Relaxed structures from a DFT study of gaseous GeHMe2Cl; name: chlorodimethylgermane

They can include metastable forms and fragments. An ion may have rearranged or come apart. Learned potentials proposed many of the starting structures.

The neutral form of GeHMe2Cl (2 C, 1 Cl, 1 Ge and 7 H atoms, singlet), relaxed in ωB97X-D3(BJ):
11
pbc="F F F"
Ge 0.05 -0.661 0.213
H -0.714 -1.985 0.068
C 0.755 -0.034 -1.483
H 1.353 0.865 -1.322
H -0.062 0.202 -2.168
H 1.386 -0.8 -1.935
C -0.985 0.683 1.154
H -1.297 0.305 2.128
H -0.377 1.577 1.302
H -1.873 0.95 0.576
Cl 1.764 -1.103 1.467

The cation of GeHMe2Cl (2 C, 1 Cl, 1 Ge and 7 H atoms, charge +1, doublet), relaxed in ωB97X-D3(BJ):
11
pbc="F F F"
Ge -0.009 -0.786 0.454
H -0.633 -2.061 -0.099
C 0.783 0.027 -1.549
H 1.315 0.907 -1.197
H -0.192 0.17 -2.012
H 1.374 -0.83 -1.86
C -0.983 0.722 1.123
H -1.389 0.43 2.097
H -0.312 1.57 1.255
H -1.803 0.974 0.451
Cl 1.85 -1.123 1.337

The anion of GeHMe2Cl (2 C, 1 Cl, 1 Ge and 7 H atoms, charge -1, doublet), relaxed in ωB97X-D3(BJ):
11
pbc="F F F"
Ge 0.002 -0.907 0.243
H -1.224 -1.828 -0.289
C 0.698 -0.124 -1.441
H 1.458 0.615 -1.186
H -0.108 0.352 -2.011
H 1.158 -0.895 -2.065
C -0.952 0.568 1.164
H -1.459 0.202 2.06
H -0.218 1.317 1.463
H -1.697 1.022 0.501
Cl 2.34 -0.321 1.562
